Relaxed structures from a DFT study of AlH3 adsorbed on Mo(110)

They can include metastable forms and reference structures, such as a clean host or a free molecule. Learned potentials proposed many of the starting structures, and made any amorphous part.

A slab (AlH3Mo64), relaxed in rev-vdW-DF2 with the first 32 atoms held:
68
Lattice="10.9074 0 0 -3.6358 10.2836 0 0 0 22.5" pbc="T T F"
Mo 0 0 6
Mo 2.727 0 6
Mo 5.454 0 6
Mo 8.181 0 6
Mo -0.909 2.571 6
Mo 1.818 2.571 6
Mo 4.545 2.571 6
Mo 7.272 2.571 6
Mo -1.818 5.142 6
Mo 0.909 5.142 6
Mo 3.636 5.142 6
Mo 6.363 5.142 6
Mo -2.727 7.713 6
Mo 0 7.713 6
Mo 2.727 7.713 6
Mo 5.454 7.713 6
Mo 0.909 1.285 8.226
Mo 3.636 1.285 8.226
Mo 6.363 1.285 8.226
Mo 9.089 1.285 8.226
Mo 0 3.856 8.226
Mo 2.727 3.856 8.226
Mo 5.454 3.856 8.226
Mo 8.181 3.856 8.226
Mo -0.909 6.427 8.226
Mo 1.818 6.427 8.226
Mo 4.545 6.427 8.226
Mo 7.272 6.427 8.226
Mo -1.818 8.998 8.226
Mo 0.909 8.998 8.226
Mo 3.636 8.998 8.226
Mo 6.363 8.998 8.226
Mo 2.743 0.001 10.471
Mo 5.47 0.012 10.453
Mo -0.906 2.569 10.458
Mo 1.816 2.571 10.457
Mo 4.541 2.572 10.471
Mo 7.272 2.571 10.474
Mo 0.903 5.146 10.465
Mo 3.634 5.143 10.458
Mo 6.36 5.144 10.471
Mo 9.084 5.123 10.453
Mo -0.013 7.722 10.461
Mo 2.721 7.717 10.465
Mo 5.453 7.714 10.457
Mo 8.185 7.697 10.472
Mo -3.631 10.281 10.457
Mo 4.548 10.281 10.458
Mo 0.89 1.325 12.616
Mo 3.635 1.308 12.59
Mo 6.363 1.297 12.598
Mo 9.094 1.282 12.596
Mo 0.014 3.82 12.606
Mo 2.724 3.869 12.605
Mo 5.454 3.856 12.606
Mo 8.169 3.852 12.598
Mo 1.847 6.406 12.6
Mo 4.532 6.425 12.605
Mo 7.25 6.42 12.59
Mo 3.674 8.996 12.606
Mo 6.319 9.003 12.616
Mo -1.927 9.075 12.647
Mo -0.899 6.357 12.65
Mo 0.978 9.012 12.65
Al -0.48 8.052 14.531
H -0.902 6.386 14.6
H 0.95 9.004 14.6
H -1.906 9.06 14.568

A slab (AlH3Mo64), relaxed in rev-vdW-DF2 with the first 32 atoms held:
68
Lattice="10.9074 0 0 -3.6358 10.2836 0 0 0 22.5" pbc="T T F"
Mo 0 0 6
Mo 2.727 0 6
Mo 5.454 0 6
Mo 8.181 0 6
Mo -0.909 2.571 6
Mo 1.818 2.571 6
Mo 4.545 2.571 6
Mo 7.272 2.571 6
Mo -1.818 5.142 6
Mo 0.909 5.142 6
Mo 3.636 5.142 6
Mo 6.363 5.142 6
Mo -2.727 7.713 6
Mo 0 7.713 6
Mo 2.727 7.713 6
Mo 5.454 7.713 6
Mo 0.909 1.285 8.226
Mo 3.636 1.285 8.226
Mo 6.363 1.285 8.226
Mo 9.089 1.285 8.226
Mo 0 3.856 8.226
Mo 2.727 3.856 8.226
Mo 5.454 3.856 8.226
Mo 8.181 3.856 8.226
Mo -0.909 6.427 8.226
Mo 1.818 6.427 8.226
Mo 4.545 6.427 8.226
Mo 7.272 6.427 8.226
Mo -1.818 8.998 8.226
Mo 0.909 8.998 8.226
Mo 3.636 8.998 8.226
Mo 6.363 8.998 8.226
Mo 9.99 2.559 10.443
Mo 2.735 7.725 10.443
Mo 2.725 0.001 10.457
Mo 5.45 0.008 10.463
Mo 8.18 0 10.461
Mo 1.821 2.562 10.46
Mo 4.54 2.574 10.463
Mo 7.263 2.572 10.463
Mo 0.914 5.138 10.462
Mo 3.645 5.142 10.46
Mo 6.361 5.143 10.457
Mo 9.086 5.142 10.467
Mo -2.725 7.711 10.468
Mo -0.002 7.716 10.467
Mo 5.457 7.713 10.46
Mo -3.635 10.28 10.46
Mo 0.925 1.282 12.616
Mo 3.63 1.283 12.615
Mo 6.362 1.286 12.595
Mo 9.106 1.28 12.59
Mo -0.017 3.804 12.608
Mo 2.751 3.839 12.646
Mo 5.454 3.863 12.615
Mo 8.154 3.882 12.617
Mo 4.553 6.413 12.616
Mo 7.256 6.447 12.603
Mo 1.861 6.459 12.609
Mo -1.841 9.007 12.603
Mo 0.876 9.015 12.616
Mo 3.646 8.984 12.59
Mo 6.344 9.011 12.615
Mo -0.927 6.44 12.677
H -1.24 4.687 13.773
H 0.62 7.32 13.774
Al 1.208 4.93 14.686
H 0.941 5.118 16.244

A slab (AlH3Mo64), relaxed in rev-vdW-DF2 with the first 32 atoms held:
68
Lattice="10.9074 0 0 -3.6358 10.2836 0 0 0 22.5" pbc="T T F"
Mo 0 0 6
Mo 2.727 0 6
Mo 5.454 0 6
Mo 8.181 0 6
Mo -0.909 2.571 6
Mo 1.818 2.571 6
Mo 4.545 2.571 6
Mo 7.272 2.571 6
Mo -1.818 5.142 6
Mo 0.909 5.142 6
Mo 3.636 5.142 6
Mo 6.363 5.142 6
Mo -2.727 7.713 6
Mo 0 7.713 6
Mo 2.727 7.713 6
Mo 5.454 7.713 6
Mo 0.909 1.285 8.226
Mo 3.636 1.285 8.226
Mo 6.363 1.285 8.226
Mo 9.089 1.285 8.226
Mo 0 3.856 8.226
Mo 2.727 3.856 8.226
Mo 5.454 3.856 8.226
Mo 8.181 3.856 8.226
Mo -0.909 6.427 8.226
Mo 1.818 6.427 8.226
Mo 4.545 6.427 8.226
Mo 7.272 6.427 8.226
Mo -1.818 8.998 8.226
Mo 0.909 8.998 8.226
Mo 3.636 8.998 8.226
Mo 6.363 8.998 8.226
Mo 1.812 2.553 10.448
Mo 0.897 5.123 10.446
Mo 5.471 7.724 10.445
Mo 8.178 0.003 10.472
Mo 4.544 2.572 10.462
Mo 7.267 2.572 10.469
Mo 9.996 2.57 10.469
Mo 3.62 5.14 10.453
Mo 6.352 5.148 10.467
Mo 9.085 5.144 10.461
Mo -2.721 7.711 10.457
Mo 0.006 7.707 10.467
Mo 2.743 7.711 10.468
Mo -0.905 10.282 10.461
Mo 1.816 10.282 10.462
Mo 7.27 10.28 10.466
Mo 0.916 1.302 12.598
Mo 3.647 1.288 12.611
Mo 6.359 1.301 12.603
Mo 9.099 1.288 12.61
Mo 2.728 3.828 12.59
Mo -0.008 3.864 12.601
Mo 5.439 3.86 12.626
Mo 8.169 3.854 12.601
Mo -0.943 6.431 12.611
Mo 7.306 6.429 12.61
Mo -1.813 9.007 12.597
Mo 0.9 9.015 12.613
Mo 3.627 9.021 12.59
Mo 6.374 9.006 12.587
Mo 1.764 6.443 12.661
Mo 4.598 6.443 12.66
H 1.741 6.656 14.473
H 4.511 6.732 14.466
Al 3.189 5.547 14.752
H 3.206 5.166 16.292

A slab (AlH3Mo64), relaxed in rev-vdW-DF2 with the first 32 atoms held:
68
Lattice="10.9074 0 0 -3.6358 10.2836 0 0 0 22.5" pbc="T T F"
Mo 0 0 6
Mo 2.727 0 6
Mo 5.454 0 6
Mo 8.181 0 6
Mo -0.909 2.571 6
Mo 1.818 2.571 6
Mo 4.545 2.571 6
Mo 7.272 2.571 6
Mo -1.818 5.142 6
Mo 0.909 5.142 6
Mo 3.636 5.142 6
Mo 6.363 5.142 6
Mo -2.727 7.713 6
Mo 0 7.713 6
Mo 2.727 7.713 6
Mo 5.454 7.713 6
Mo 0.909 1.285 8.226
Mo 3.636 1.285 8.226
Mo 6.363 1.285 8.226
Mo 9.089 1.285 8.226
Mo 0 3.856 8.226
Mo 2.727 3.856 8.226
Mo 5.454 3.856 8.226
Mo 8.181 3.856 8.226
Mo -0.909 6.427 8.226
Mo 1.818 6.427 8.226
Mo 4.545 6.427 8.226
Mo 7.272 6.427 8.226
Mo -1.818 8.998 8.226
Mo 0.909 8.998 8.226
Mo 3.636 8.998 8.226
Mo 6.363 8.998 8.226
Mo 0.917 5.154 10.443
Mo 4.536 10.271 10.442
Mo 2.722 0.003 10.463
Mo 5.445 0.001 10.463
Mo -0.904 2.567 10.462
Mo 1.827 2.571 10.46
Mo 4.543 2.572 10.457
Mo 7.268 2.572 10.468
Mo -1.82 5.145 10.467
Mo 3.639 5.142 10.46
Mo 6.365 5.14 10.468
Mo -2.728 7.714 10.457
Mo -0.004 7.72 10.463
Mo 2.726 7.713 10.461
Mo 5.455 7.709 10.46
Mo -3.633 10.275 10.46
Mo 9.072 1.233 12.608
Mo 0.933 1.269 12.647
Mo 3.636 1.292 12.615
Mo 6.337 1.31 12.617
Mo 2.736 3.842 12.616
Mo 0.044 3.889 12.608
Mo 5.438 3.875 12.604
Mo -0.943 6.442 12.617
Mo 1.828 6.414 12.59
Mo 4.526 6.44 12.614
Mo 7.248 6.435 12.604
Mo -1.825 8.996 12.614
Mo 0.909 8.997 12.595
Mo 3.652 8.993 12.59
Mo 6.379 8.996 12.616
Mo 8.162 3.87 12.676
H 7.85 2.113 13.777
H -1.193 4.747 13.778
Al -0.621 2.366 14.682
H -0.887 2.552 16.24
